Relaxed point defects in TaSeTe3Ag3 (Cmc21)

Each is one defect in a periodic cell, named by the atoms that it adds and removes. Nearby atoms may have rearranged, and its site needn't be the most stable one. Unless it was free, the lattice is the bulk crystal's, which may come from another functional.

One interstitial H atom (Ag24HSe8Ta8Te24, charge +1), loosely relaxed in r2SCAN:
65
Lattice="8.8867 9.1866 0 8.8867 -9.1866 0 8.8867 0 -12.765" pbc="T T T"
Se 17.771 -7.258 -11.435
Se 13.321 -2.658 -11.422
Se 22.225 -2.683 -11.416
Se 17.778 1.9 -11.419
Te 17.784 -2.296 -11.179
Te 13.309 2.326 -11.17
Te 22.213 2.342 -11.157
Te 17.763 6.937 -11.157
Ag 13.324 -4.56 -9.596
Ag 8.876 0.036 -9.593
Ag 17.843 -0.038 -9.628
Ag 13.319 4.597 -9.587
Te 15.569 0.353 -8.104
Te 15.541 -4.491 -7.963
Te 11.115 -4.409 -7.969
Te 6.665 0.125 -7.96
Te 11.088 0.163 -7.962
Te 11.1 4.739 -7.967
Te 19.995 0.187 -7.946
Te 15.523 4.702 -7.934
H 14.793 -1.198 -7.74
Ag 20.035 -2.15 -6.468
Ag 15.552 -6.791 -6.408
Ag 11.068 -6.694 -6.436
Ta 13.317 -4.468 -6.412
Ag 6.643 -2.177 -6.42
Ag 15.548 -2.246 -6.387
Ag 11.146 -2.131 -6.423
Ta 8.877 0.118 -6.407
Ta 17.81 0.178 -6.414
Ag 11.043 2.445 -6.426
Ta 13.296 4.718 -6.395
Ag 15.515 2.467 -6.3
Se 17.763 -1.847 -5.099
Se 13.303 -6.489 -5.048
Se 8.891 -1.911 -5.048
Se 13.265 2.708 -5
Te 13.332 -2.319 -4.763
Te 8.863 2.264 -4.769
Te 17.776 2.28 -4.77
Te 13.317 6.881 -4.785
Ag 13.349 -4.61 -3.19
Ag 8.885 -0.019 -3.202
Ag 17.732 0.006 -3.185
Ag 13.309 4.626 -3.18
Te 6.645 -4.707 -1.571
Te 11.122 -4.706 -1.58
Te 2.194 -0.128 -1.588
Te 6.675 -0.127 -1.572
Te 11.101 -0.121 -1.577
Te 15.528 -0.119 -1.562
Te 6.667 4.458 -1.562
Te 11.1 4.476 -1.557
Ag 2.233 2.184 -0.066
Ag 6.676 -2.407 -0.036
Ag 11.11 -2.403 -0.046
Ta 8.89 -0.121 -0.033
Ag 6.636 2.169 -0.029
Ag 11.134 2.179 -0.041
Ag 15.524 2.195 -0.039
Ta 4.446 4.484 -0.022
Ta 13.319 4.496 -0.017
Ag 6.687 6.772 -0.043
Ag 11.073 6.784 -0.036
Ta 8.871 9.083 -0.024

One interstitial H atom (Ag24HSe8Ta8Te24, charge -1), loosely relaxed in r2SCAN:
65
Lattice="8.8867 9.1866 0 8.8867 -9.1866 0 8.8867 0 -12.765" pbc="T T T"
Ta 9.054 -0.113 -12.635
H 10.513 -0.143 -11.638
Se 17.747 -7.191 -11.358
Se 13.328 -2.72 -11.418
Se 22.241 -2.678 -11.42
Se 17.774 1.897 -11.411
Te 22.248 2.288 -11.151
Te 17.771 -2.283 -11.136
Te 13.329 2.328 -11.141
Te 17.755 6.82 -11.065
Ag 13.336 -4.619 -9.574
Ag 8.85 0.003 -9.563
Ag 17.765 0.004 -9.568
Ag 13.331 4.617 -9.577
Te 11.127 -4.455 -7.936
Te 15.541 -4.468 -7.928
Te 6.665 0.136 -7.907
Te 11.076 0.133 -7.926
Te 15.557 0.134 -7.933
Te 19.981 0.138 -7.936
Te 11.121 4.721 -7.933
Te 15.537 4.741 -7.933
Ag 11.064 -6.757 -6.4
Ag 15.575 -6.762 -6.378
Ta 13.329 -4.484 -6.381
Ag 6.631 -2.17 -6.381
Ag 11.144 -2.17 -6.391
Ag 15.539 -2.175 -6.4
Ag 20.007 -2.173 -6.403
Ta 8.882 0.111 -6.368
Ta 17.771 0.112 -6.38
Ag 11.083 2.419 -6.392
Ag 15.595 2.432 -6.406
Ta 13.329 4.704 -6.383
Se 13.319 -6.507 -5.014
Se 8.889 -1.92 -5.011
Se 17.773 -1.896 -5.008
Se 13.341 2.676 -5.028
Te 13.344 -2.335 -4.75
Te 17.77 2.234 -4.735
Te 8.889 2.262 -4.734
Te 13.316 6.846 -4.745
Ag 13.352 -4.611 -3.169
Ag 8.885 -0.025 -3.165
Ag 13.353 4.563 -3.171
Ag 17.776 -0.028 -3.072
Te 11.125 -4.728 -1.556
Te 2.29 -0.15 -1.62
Te 15.462 -0.176 -1.649
Te 11.128 4.418 -1.557
Te 6.668 -4.789 -1.535
Te 6.667 -0.153 -1.54
Te 11.1 -0.154 -1.543
Te 6.668 4.483 -1.529
Ag 6.693 -2.464 -0.032
Ag 11.094 -2.438 -0.005
Ta 8.884 -0.134 -0.001
Ag 15.58 2.035 -0.049
Ag 11.149 2.145 -0.006
Ag 2.237 2.168 -0.038
Ag 6.639 2.172 -0.031
Ta 13.34 4.437 -0.004
Ta 4.451 4.479 0
Ag 11.058 6.721 -0.042
Ag 6.772 6.85 -0.015

One interstitial H atom (Ag24HSe8Ta8Te24, atomic moments summing to 0.7 μB), loosely relaxed in r2SCAN:
65
Lattice="8.8867 9.1866 0 8.8867 -9.1866 0 8.8867 0 -12.765" pbc="T T T"
Ta 17.778 -0.133 -12.758
Ta 13.341 4.469 -12.754
Ta 22.222 4.456 -12.763
Ta 8.991 -0.102 -12.683
H 10.465 -0.235 -11.731
Se 17.747 -7.209 -11.379
Se 13.328 -2.699 -11.409
Se 22.227 -2.686 -11.4
Se 17.778 1.898 -11.402
Te 17.777 -2.281 -11.128
Te 13.336 2.32 -11.126
Te 22.235 2.306 -11.139
Te 17.741 6.867 -11.105
Ag 13.34 -4.598 -9.565
Ag 8.869 0.024 -9.559
Ag 17.783 0.004 -9.557
Ag 13.335 4.608 -9.559
Te 11.127 -4.464 -7.932
Te 15.548 -4.464 -7.927
Te 6.667 0.128 -7.919
Te 11.092 0.131 -7.931
Te 15.571 0.13 -7.926
Te 19.992 0.13 -7.924
Te 11.122 4.723 -7.929
Te 15.544 4.724 -7.925
Ag 11.083 -6.765 -6.396
Ag 15.58 -6.767 -6.393
Ta 13.336 -4.484 -6.378
Ag 6.641 -2.178 -6.391
Ag 11.14 -2.176 -6.398
Ag 15.536 -2.176 -6.394
Ag 20.022 -2.176 -6.394
Ta 8.886 0.106 -6.376
Ta 17.782 0.108 -6.373
Ag 11.083 2.418 -6.398
Ag 15.587 2.42 -6.394
Ta 13.333 4.7 -6.376
Se 13.333 -6.51 -5.015
Se 8.892 -1.922 -5.016
Se 17.78 -1.913 -5.005
Se 13.334 2.67 -5.019
Te 13.338 -2.333 -4.748
Te 8.89 2.257 -4.744
Te 17.781 2.255 -4.74
Te 13.332 6.848 -4.744
Ag 13.349 -4.611 -3.173
Ag 8.889 -0.026 -3.172
Ag 13.341 4.565 -3.175
Ag 17.752 -0.016 -3.137
Te 15.533 -0.166 -1.574
Te 2.243 -0.127 -1.611
Te 11.122 4.433 -1.553
Te 6.661 -4.761 -1.542
Te 11.132 -4.733 -1.548
Te 6.678 -0.155 -1.542
Te 11.103 -0.151 -1.546
Te 6.669 4.455 -1.534
Ag 6.697 -2.451 -0.018
Ag 11.089 -2.435 -0.01
Ag 15.55 2.1 -0.037
Ag 2.248 2.172 -0.012
Ag 6.642 2.156 -0.018
Ag 11.142 2.151 -0.011
Ag 11.077 6.741 -0.037
Ag 6.705 6.787 -0.025
